Relaxed structures from a DFT study of an N vacancy near the interface of Si3N4 on the polar faces of GaN

They can include metastable forms and reference structures, such as a clean host or a free molecule. Learned potentials proposed many of the starting structures, and made any amorphous part.

A reaction's end (Ga75H22N145Si50, charge +2), relaxed in HSE06:
292
Lattice="11.4786 0 0 -0.4415 11.4701 0 -0.2932 -0.2245 23.9293" pbc="T T T"
H 7.343 10.415 0.039
N 10.202 1.229 0.445
N 0.05 6.615 0.621
N 9.214 4.405 0.693
N 7.015 1.945 0.803
N 0.792 3.574 0.849
N 6.156 4.973 0.76
N 10.593 9.636 0.814
N 1.745 0.445 0.882
N 3.874 2.723 0.858
N 3.086 5.795 0.876
N 8.345 7.363 0.923
N 5.307 8.096 0.906
N 2.228 8.886 0.862
N 4.438 11.17 0.926
N 7.489 10.419 1.035
Ga 8.77 2.506 1.259
Ga 0.449 1.687 1.38
Ga 5.729 3.174 1.442
Ga 4.782 6.273 1.428
Ga 1.822 7.054 1.401
Ga 10.167 7.849 1.397
Ga 0.892 10.194 1.423
Ga 9.304 10.973 1.361
Ga 3.403 0.937 1.535
Ga 2.61 4.11 1.489
Ga 10.977 4.87 1.458
Ga 7.874 5.568 1.464
Ga 3.971 9.353 1.52
Ga 6.675 0.299 1.625
Ga 7.046 8.625 1.565
N 8.819 2.511 3.273
N 10.132 7.856 3.342
N 9.26 10.946 3.327
N 0.382 1.75 3.351
N 5.687 3.264 3.387
N 2.598 4.013 3.422
N 10.992 4.835 3.366
N 7.9 5.557 3.381
N 4.843 6.327 3.392
N 1.722 7.102 3.374
N 3.947 9.383 3.431
N 0.848 10.135 3.388
N 6.592 0.21 3.51
N 3.506 0.963 3.456
N 7.037 8.625 3.468
Ga 1.704 0.461 4.021
Ga 10.119 1.25 4.014
Ga 7.05 2.026 4.025
Ga 0.83 3.516 4.021
Ga 9.234 4.275 3.999
Ga 6.128 5.042 4.035
Ga 3.052 5.819 4.003
Ga -0.024 6.608 4.038
Ga 8.376 7.339 4.036
Ga 2.155 8.874 4.044
Ga 10.568 9.653 4.007
Ga 3.929 2.754 4.062
Ga 5.263 8.093 4.072
Ga 7.511 10.418 4.064
Ga 4.374 11.166 4.1
N 9.229 4.28 5.945
N 1.704 0.467 5.982
N 10.108 1.234 5.972
N 7.027 2.003 5.972
N 3.921 2.755 6.001
N 0.826 3.517 5.97
N 6.131 5.04 5.971
N 3.039 5.812 5.96
N -0.05 6.589 5.978
N 8.358 7.348 5.971
N 5.246 8.103 6.001
N 2.15 8.883 5.987
N 10.548 9.655 5.958
N 7.479 10.415 5.997
N 4.362 11.169 6.03
Ga 6.58 0.216 6.622
Ga 3.461 0.976 6.641
Ga 0.394 1.74 6.641
Ga 8.784 2.502 6.613
Ga 5.687 3.257 6.619
Ga 2.591 4.033 6.615
Ga 10.994 4.795 6.601
Ga 7.898 5.557 6.576
Ga 4.8 6.307 6.608
Ga 1.728 7.093 6.604
Ga 10.118 7.884 6.612
Ga 7.02 8.626 6.597
Ga 3.914 9.376 6.627
Ga 0.828 10.159 6.635
Ga 9.239 10.921 6.634
N 7.884 5.568 8.511
N 1.721 7.093 8.544
N 6.999 8.632 8.535
N 6.554 0.202 8.579
N 3.451 0.976 8.593
N 0.393 1.733 8.611
N 8.764 2.501 8.56
N 5.671 3.242 8.565
N 2.581 4.023 8.569
N 10.994 4.794 8.554
N 4.793 6.293 8.552
N 10.111 7.91 8.561
N 3.9 9.363 8.562
N 0.823 10.158 8.602
N 9.22 10.918 8.588
Ga 9.207 4.304 9.134
Ga -0.052 6.605 9.134
Ga 8.334 7.358 9.119
Ga 5.236 8.085 9.143
Ga 10.091 1.235 9.209
Ga 6.996 1.984 9.204
Ga 3.9 2.758 9.228
Ga 0.838 3.518 9.243
Ga 6.13 5.023 9.162
Ga 3.018 5.802 9.197
Ga 2.139 8.866 9.214
Ga 7.446 10.402 9.194
Ga 4.324 11.149 9.18
Ga 1.713 0.452 9.289
Ga 10.551 9.688 9.28
N 8.327 7.379 11.036
N 9.189 4.339 11.062
N 6.132 4.986 11.112
N 2.998 5.799 11.144
N -0.073 6.637 11.06
N 5.234 8.045 11.079
N 4.271 11.099 11.117
N 10.057 1.247 11.15
N 6.983 1.962 11.175
N 3.887 2.764 11.188
N 0.82 3.529 11.242
N 2.139 8.839 11.17
N 7.419 10.396 11.164
N 1.718 0.437 11.277
N 10.546 9.75 11.315
Ga 10.952 4.861 11.627
Ga 6.468 0.156 11.724
Ga 8.762 2.564 11.703
Ga 7.859 5.623 11.7
Ga 4.789 6.249 11.698
Ga 10.069 7.91 11.692
Ga 6.981 8.591 11.694
Ga 3.924 9.287 11.728
Ga 5.66 3.223 11.782
Ga 1.675 7.057 11.772
Ga 3.493 0.97 11.857
Ga 0.346 1.715 11.852
Ga 2.588 4.056 11.924
Ga 9.115 11.003 11.856
Ga 0.919 10.111 11.983
H 0.199 1.52 13.398
H 3.811 1.148 13.469
N 6.056 -0.028 13.552
N 8.919 2.951 13.563
N 10.777 5.191 13.579
N 8.057 5.772 13.621
N 4.981 6.086 13.599
N 9.96 7.814 13.604
N 6.95 8.275 13.588
N 1.38 7.138 13.706
N 4.042 8.675 13.731
N 2.902 4.274 13.817
N 8.971 -0.006 13.944
N 5.533 3.13 13.878
N 1.547 9.816 13.935
H -0.035 4.531 14.01
H 6.498 3.373 14.12
Si 9.123 4.573 14.065
Si -0.242 6.825 14.125
Si 8.36 7.41 14.116
H 4.261 9.614 14.097
Si 5.466 7.593 14.179
H 0.419 2.648 14.438
Si 4.511 4.638 14.352
Si 2.379 8.345 14.434
H 9.271 10.972 14.486
Si 5.522 1.313 14.551
Si 6.905 11.176 14.628
Si 8.777 1.699 14.703
N 0.514 3.378 15.15
Si 0.867 10.599 15.219
N 7.194 1.371 15.272
Si 2.136 3.887 15.28
N 1.482 0.8 15.518
N 9.233 4.376 15.732
N 10.637 10.636 15.659
N 8.428 7.857 15.828
N 4.596 0.445 15.909
N 10.038 1.811 15.913
N 3.325 2.736 15.879
N 5.662 7.629 15.894
N 6.535 10.17 15.94
N -0.318 6.896 15.994
Si 10.57 3.418 16.149
N 4.648 4.831 16.085
H 0.46 7.556 16.147
N 2.753 7.969 16.134
Si -0.146 0.791 16.262
Si 2.981 1.168 16.293
H 9 5.103 16.391
Si 6.988 8.584 16.424
N 1.88 5.22 16.454
N 1.254 9.976 16.826
Si 9.719 7.611 16.888
Si 4.34 7.894 16.882
Si 5.192 10.837 16.915
Si 4.514 3.346 16.98
H 6.376 2.029 17.063
Si 3.402 5.383 17.203
Si 0.418 5.629 17.248
Si -0.375 10.185 17.268
N 4.173 9.527 17.509
N 11.032 4.112 17.615
Si 2.435 9.071 17.558
N 5.659 2.353 17.717
N 2.532 1.34 17.942
H 6.849 5.989 17.893
N 10.332 8.864 17.91
N -0.151 0.289 17.994
N 9.424 6.394 18.02
N 4.052 6.67 18.088
N 7.075 8.755 18.142
N 6.72 0.09 18.2
N 3.497 4.013 18.242
H 1.841 0.681 18.27
H 8.775 2.168 18.738
Si 7.996 5.964 18.821
Si 2.71 2.703 18.948
Si 7.301 10.358 18.872
Si 10.125 3.872 19.111
Si 5.797 1.284 19.165
N 9.688 2.194 19.183
Si 10.77 6.528 19.166
N 1.842 8.702 19.166
Si 10.364 0.645 19.428
N 8.444 4.421 19.405
N 8.94 10.644 19.446
Si 10.079 9.261 19.606
Si 6.556 8.1 19.713
Si 4.325 6.234 19.78
N 3.991 2.168 20
N -0.367 5.046 19.987
N 4.469 11.231 20.029
N 1.447 3.068 20.067
N 5.471 4.858 20.163
N 7.598 6.872 20.24
N 10.072 7.691 20.241
N 4.953 7.845 20.254
N 6.618 9.72 20.329
Si 1.596 10.044 20.335
N 6.459 2.43 20.381
N 2.622 6.038 20.422
Si 7.172 3.999 20.461
N -0.103 9.94 20.5
N 2.159 0.284 20.563
Si 4.957 3.32 20.749
Si 1.226 4.75 20.667
Si 3.785 0.676 20.805
Si 2.131 7.7 20.752
Si 4.693 9.605 20.802
N 11.014 0.932 21.149
Si 1.151 1.596 21.093
H -0.429 10.726 21.07
N 2.886 9.256 21.339
Si 8.839 7.338 21.416
H 0.221 8.335 21.828
N 0.773 7.481 21.898
Si 7.341 10.054 21.871
N 8.397 0.249 22.134
N 7.395 4.282 22.188
N 8.356 8.755 22.221
H 7.581 0.852 22.259
N 4.535 3.563 22.395
N 0.809 4.849 22.355
N 9.613 6.009 22.367
N 5.503 10.072 22.414
N 4.077 0.871 22.491
Si 9.838 1.247 22.528
N 10.158 3.032 22.521
H 5.468 6.065 22.538
N 1.703 2.281 22.577
Si -0.129 6.244 22.762
Si 9.007 4.391 22.855
Si 5.804 4.687 22.945
Si 3.423 2.39 23.085
Si 0.408 3.362 23.063
Si 4.469 11.102 23.221
H 10.224 9.396 23.725
H 8.024 7.268 23.84
H 5.042 7.928 23.819
H 1.969 8.663 23.77
